Relaxed crystal structures

Ca3Y4S8 (C2/m), relaxed in r2SCAN:
{"group": "C2/m", "cell": {"a": 11.138, "b": 11.173, "c": 7.875, "beta": 134.68}, "sites": [["Ca", "2a", 0, 0, 0], ["Ca", "4e", 0.25, 0.25, 0], ["Y", "2b", 0, 0.5, 0], ["Y", "2d", 0, 0.5, 0.5], ["Y", "4f", 0.25, 0.25, 0.5], ["S", "4g", 0, 0.2516, 0], ["S", "4h", 0, 0.2546, 0.5], ["S", "4i", 0.2552, 0, 0.5043], ["S", "4i", 0.2606, 0, 0.0134]]}

CaYbS2 (R-3m), relaxed in r2SCAN:
{"group": "R-3m", "cell": {"a": 3.977, "c": 19.527}, "sites": [["Ca", "3a", 0, 0, 0], ["Yb", "3b", 0, 0, 0.5], ["S", "6c", 0, 0, 0.2482]]}

Ca3Y2S6 (C2/m), relaxed in r2SCAN:
{"group": "C2/m", "cell": {"a": 6.938, "b": 11.989, "c": 6.862, "beta": 109.59}, "sites": [["Y", "4g", 0, 0.1688, 0], ["Ca", "2c", 0, 0, 0.5], ["Ca", "4h", 0, 0.6596, 0.5], ["S", "4i", 0.2305, 0, 0.2451], ["S", "8j", 0.2597, 0.3235, 0.2471]]}

Ca16PtS15 (Im-3m), relaxed in r2SCAN:
{"group": "Im-3m", "cell": {"a": 11.402}, "sites": [["Pt", "2a", 0, 0, 0], ["S", "6b", 0, 0.5, 0.5], ["S", "24h", 0, 0.2503, 0.2503], ["Ca", "12e", 0.2527, 0, 0], ["Ca", "12d", 0.25, 0, 0.5], ["Ca", "8c", 0.25, 0.25, 0.25]]}

Ca9As2S6 (P-31m), relaxed in r2SCAN:
{"group": "P-31m", "cell": {"a": 7.063, "c": 10.171}, "sites": [["As", "2c", "1/3", "2/3", 0], ["Ca", "6k", 0.3632, 0, 0.1795], ["S", "6k", 0.6756, 0, 0.3394], ["Ca", "1b", 0, 0, 0.5], ["Ca", "2d", "1/3", "2/3", 0.5]]}

Ca8PoS7 (R-3m), relaxed in r2SCAN:
{"group": "R-3m", "cell": {"a": 4.092, "c": 80.598}, "sites": [["Po", "3a", 0, 0, 0], ["Ca", "6c", 0, 0, 0.0659], ["S", "6c", 0, 0, 0.1264], ["Ca", "6c", 0, 0, 0.1868], ["S", "6c", 0, 0, 0.2473], ["Ca", "6c", 0, 0, 0.3077], ["S", "6c", 0, 0, 0.379], ["Ca", "6c", 0, 0, 0.4395], ["S", "3b", 0, 0, 0.5]]}

Ca27Po2S25 (Immm), relaxed in r2SCAN:
{"group": "Immm", "cell": {"a": 12.214, "b": 12.22, "c": 17.28}, "sites": [["Po", "4e", 0.1659, 0, 0], ["S", "2b", 0, 0.5, 0.5], ["S", "8n", 0.1692, 0.3381, 0], ["S", "4h", 0, 0.162, 0.5], ["S", "8m", 0.1664, 0, 0.336], ["S", "4j", 0.5, 0, 0.3336], ["S", "16o", 0.1656, 0.3321, 0.3323], ["S", "8l", 0, 0.1689, 0.1689], ["Ca", "4g", 0, 0.1878, 0], ["Ca", "2d", 0.5, 0, 0.5], ["Ca", "8n", 0.3422, 0.1752, 0], ["Ca", "4f", 0.3329, 0.5, 0], ["Ca", "8l", 0, 0.1677, 0.3326], ["Ca", "4j", 0.5, 0, 0.1664], ["Ca", "16o", 0.3337, 0.1673, 0.3328], ["Ca", "8m", 0.1666, 0, 0.1763]]}

Ca15PoS14 (Immm), relaxed in r2SCAN:
{"group": "Immm", "cell": {"a": 4.064, "b": 20.339, "c": 17.268}, "sites": [["Po", "2a", 0, 0, 0], ["S", "4g", 0, 0.2063, 0], ["S", "4g", 0, 0.4013, 0], ["S", "4i", 0, 0, 0.3367], ["S", "8l", 0, 0.1999, 0.3341], ["S", "8l", 0, 0.3979, 0.33], ["Ca", "4h", 0, 0.3869, 0.5], ["Ca", "4h", 0, 0.1963, 0.5], ["Ca", "2c", 0, 0, 0.5], ["Ca", "4i", 0, 0, 0.1766], ["Ca", "8l", 0, 0.2004, 0.1685], ["Ca", "8l", 0, 0.3991, 0.1656]]}

Ca15PoS14 (Immm), relaxed in r2SCANh:
{"group": "Immm", "cell": {"a": 4.067, "b": 20.355, "c": 17.278}, "sites": [["Po", "2a", 0, 0, 0], ["S", "4g", 0, 0.2065, 0], ["S", "4g", 0, 0.4013, 0], ["S", "4i", 0, 0, 0.3367], ["S", "8l", 0, 0.1998, 0.3341], ["S", "8l", 0, 0.398, 0.3302], ["Ca", "4h", 0, 0.3868, 0.5], ["Ca", "4h", 0, 0.1962, 0.5], ["Ca", "2c", 0, 0, 0.5], ["Ca", "4i", 0, 0, 0.1765], ["Ca", "8l", 0, 0.2005, 0.1684], ["Ca", "8l", 0, 0.3991, 0.1657]]}

Ca16NiS15 (Im-3m), relaxed in r2SCAN:
{"group": "Im-3m", "cell": {"a": 11.384}, "sites": [["Ni", "2a", 0, 0, 0], ["S", "6b", 0, 0.5, 0.5], ["S", "24h", 0, 0.2499, 0.2499], ["Ca", "12e", 0.2513, 0, 0], ["Ca", "12d", 0.25, 0, 0.5], ["Ca", "8c", 0.25, 0.25, 0.25]]}

Ca25NiS24 (Immm), relaxed in r2SCAN:
{"group": "Immm", "cell": {"a": 4.02, "b": 20.145, "c": 28.458}, "sites": [["Ni", "2a", 0, 0, 0], ["S", "4g", 0, 0.2008, 0], ["S", "4g", 0, 0.4002, 0], ["S", "4i", 0, 0, 0.1999], ["S", "4i", 0, 0, 0.4], ["S", "8l", 0, 0.2, 0.2], ["S", "8l", 0, 0.4, 0.2001], ["S", "8l", 0, 0.1999, 0.4], ["S", "8l", 0, 0.3998, 0.4001], ["Ca", "2c", 0, 0, 0.5], ["Ca", "4h", 0, 0.1994, 0.5], ["Ca", "4h", 0, 0.3977, 0.5], ["Ca", "4i", 0, 0, 0.1001], ["Ca", "4i", 0, 0, 0.2999], ["Ca", "8l", 0, 0.2001, 0.1001], ["Ca", "8l", 0, 0.4001, 0.1001], ["Ca", "8l", 0, 0.2, 0.3], ["Ca", "8l", 0, 0.4, 0.3001]]}

Ca15PoS14 (P-3m1), relaxed in r2SCAN:
{"group": "P-3m1", "cell": {"a": 4.061, "c": 49.867}, "sites": [["Po", "1a", 0, 0, 0], ["Ca", "2d", "1/3", "2/3", 0.0416], ["S", "2d", "1/3", "2/3", 0.9258], ["Ca", "2c", 0, 0, 0.107], ["S", "2d", "1/3", "2/3", 0.1397], ["Ca", "2d", "1/3", "2/3", 0.8275], ["S", "2c", 0, 0, 0.2052], ["Ca", "2d", "1/3", "2/3", 0.238], ["S", "2d", "1/3", "2/3", 0.7292], ["Ca", "2c", 0, 0, 0.3035], ["S", "2d", "1/3", "2/3", 0.3363], ["Ca", "2d", "1/3", "2/3", 0.631], ["S", "2c", 0, 0, 0.4018], ["Ca", "2d", "1/3", "2/3", 0.4345], ["S", "2d", "1/3", "2/3", 0.5327], ["Ca", "1b", 0, 0, 0.5]]}

Ca15PoS14 (P63/mmc), relaxed in r2SCAN:
{"group": "P6_3/mmc", "cell": {"a": 4.061, "c": 99.783}, "sites": [["Po", "2b", 0, 0, 0.25], ["Ca", "2a", 0, 0, 0], ["S", "4f", "1/3", "2/3", 0.0164], ["Ca", "4f", "1/3", "2/3", 0.9673], ["S", "4e", 0, 0, 0.0491], ["Ca", "4f", "1/3", "2/3", 0.0654], ["S", "4f", "1/3", "2/3", 0.9182], ["Ca", "4e", 0, 0, 0.0982], ["S", "4f", "1/3", "2/3", 0.1145], ["Ca", "4f", "1/3", "2/3", 0.8691], ["S", "4e", 0, 0, 0.1473], ["Ca", "4f", "1/3", "2/3", 0.1637], ["S", "4f", "1/3", "2/3", 0.82], ["Ca", "4e", 0, 0, 0.1964], ["S", "4f", "1/3", "2/3", 0.2128], ["Ca", "4f", "1/3", "2/3", 0.771]]}
